Relaxed point defects in Tl3TaO4 (Imm2)

Each is one defect in a periodic cell, named by the atoms that it adds and removes. Nearby atoms may have rearranged, and its site needn't be the most stable one. Unless it was free, the lattice is the bulk crystal's, which may come from another functional.

Tl in place of one O atom (O23Ta6Tl19, charge +1), loosely relaxed in r2SCAN:
48
Lattice="0 -8.4088 -6.6058 9.2752 -4.2044 -3.3029 3.0917 -4.2044 9.9087" pbc="T T T"
Tl 9.197 -10.477 -6.839
O 6.525 -11.113 -5.958
Tl 1.332 -8.854 -5.795
O 7.847 -8.272 -4.567
O 4.784 -8.474 -4.347
Tl 6.438 -10.411 -3.576
Ta 9.468 -8.366 -3.619
Tl 9.334 -12.686 -3.414
Ta 3.196 -8.521 -3.409
Tl 6.293 -6.555 -3.354
O 9.477 -10.002 -2.761
O 2.862 -6.976 -2.5
O 2.977 -10.042 -2.429
O 9.531 -7.009 -2.35
O 7.676 -12.44 -1.47
O 10.773 -12.519 -1.372
O 4.871 -4.195 -1.4
O 1.757 -4.102 -1.352
O 8.065 -4.295 -1.33
Tl 3.453 -2.365 -0.466
Ta 6.158 -12.583 -0.391
Tl 9.279 -10.606 -0.387
Ta 6.453 -4.243 -0.373
Tl 9.039 -14.338 -0.182
Tl 3.157 -6.127 -0.174
Tl 3.078 -10.758 -0.13
Tl 6.093 -8.527 0.02
Tl 9.158 -6.456 0.076
O 6.114 -11.115 0.728
O 6.435 -5.738 0.712
O 7.617 -8.571 2.037
O 4.631 -8.415 2.03
O 10.74 -8.423 2.165
Ta 3.03 -8.449 2.998
Tl 6.074 -10.383 3.052
Ta 9.128 -8.446 3.124
Tl 6.157 -6.441 3.073
Tl 9.248 -12.431 3.402
Tl 2.977 -4.296 3.381
O 2.968 -10.076 3.905
O 8.92 -6.86 4.062
O 9.138 -9.924 4.242
O 3.017 -7.036 4.191
O 4.518 -4.208 5.315
Tl 11.334 -8.029 6.025
Tl 6.299 -8.531 6.507
Tl 3.077 -6.149 6.47
O 6.367 -5.759 7.162

Tl in place of one O atom (O23Ta6Tl19, charge +3), loosely relaxed in r2SCAN:
48
Lattice="0 -8.4088 -6.6058 9.2752 -4.2044 -3.3029 3.0917 -4.2044 9.9087" pbc="T T T"
O 6.245 -11.066 -5.89
Tl 9.69 -10.81 -5.442
O 1.458 -8.172 -4.875
O 4.612 -8.22 -4.645
O 7.639 -8.185 -4.483
Ta 2.982 -8.378 -3.763
Tl 6.013 -6.332 -3.628
Tl 6.119 -10.328 -3.524
Ta 9.203 -8.394 -3.496
Tl 9.26 -4.898 -3.525
Tl 9.278 -12.908 -3.201
O 2.923 -10.029 -2.941
O 9.096 -10.061 -2.702
O 2.815 -7.068 -2.446
O 9.353 -6.991 -2.271
O 7.793 -3.971 -1.548
O 7.738 -12.732 -1.379
O 10.804 -12.72 -1.261
O 1.426 -4.297 -1.318
O 4.589 -4.096 -1.307
Tl 3.1 -10.566 -0.51
Ta 6.162 -12.616 -0.37
Ta 6.251 -4.094 -0.428
Tl 9.176 -10.668 -0.279
Tl 9.016 -14.668 -0.182
Tl 3.224 -2.202 -0.218
Tl 6.182 -8.454 -0.13
Tl 3.349 -6.091 -0.118
Tl 9.262 -6.168 0.04
O 6.317 -5.667 0.534
O 6.299 -11.073 0.645
Tl 12.299 -14.879 1.509
O 4.552 -8.383 1.926
O 7.67 -8.357 1.895
O 10.809 -8.3 1.908
Ta 9.239 -8.364 2.922
Tl 6.171 -6.361 2.902
Tl 6.382 -10.39 2.968
Ta 3.082 -8.427 2.99
Tl 3.073 -4.207 3.159
Tl 9.383 -12.555 3.318
O 9.246 -9.923 3.909
O 3.047 -6.916 3.963
O 9.174 -6.881 4.051
O 4.569 -4.143 5.254
Tl 3.038 -6.034 6.322
Tl 6.067 -8.262 6.624
O 6.121 -5.716 7.319

Tl in place of one O atom (O23Ta6Tl19, charge +2, atomic moments summing to 0.5 μB), loosely relaxed in r2SCAN:
48
Lattice="0 -8.4088 -6.6058 9.2752 -4.2044 -3.3029 3.0917 -4.2044 9.9087" pbc="T T T"
Tl 9.17 -10.501 -6.793
O 6.565 -11.117 -6.048
Tl 1.082 -9.091 -5.667
O 7.886 -8.354 -4.638
O 4.813 -8.469 -4.424
Tl 6.421 -10.457 -3.645
Ta 3.169 -8.474 -3.611
Ta 9.467 -8.434 -3.636
Tl 6.354 -6.571 -3.362
Tl 9.342 -12.693 -3.348
O 9.479 -10.075 -2.795
O 2.975 -9.974 -2.619
O 2.949 -6.982 -2.599
O 9.445 -7.093 -2.329
O 7.685 -12.409 -1.383
O 8.074 -4.343 -1.397
O 4.882 -4.249 -1.438
O 10.767 -12.514 -1.306
O 1.78 -4.113 -1.317
Ta 6.13 -12.547 -0.35
Tl 9.285 -10.565 -0.396
Ta 6.472 -4.271 -0.43
Tl 3.515 -2.365 -0.431
Tl 3.069 -10.65 -0.298
Tl 3.202 -6.157 -0.249
Tl 8.966 -14.274 -0.082
Tl 6.056 -8.578 0.058
Tl 9.003 -6.609 0.221
O 6.479 -5.746 0.688
O 6.041 -11.101 0.799
O 7.626 -8.501 2.108
O 4.636 -8.394 2.085
O 10.746 -8.38 2.166
Tl 6.05 -10.372 3.126
Ta 3.031 -8.396 3.052
Tl 6.153 -6.425 3.064
Ta 9.166 -8.453 3.174
Tl 9.296 -12.425 3.346
Tl 2.976 -4.359 3.359
O 2.974 -10.014 3.975
O 9.231 -9.965 4.24
O 3.019 -6.96 4.219
O 9.057 -6.926 4.225
O 4.52 -4.161 5.306
Tl 11.339 -7.776 5.906
Tl 6.28 -8.475 6.505
Tl 3.1 -6.11 6.503
O 6.336 -5.731 7.197
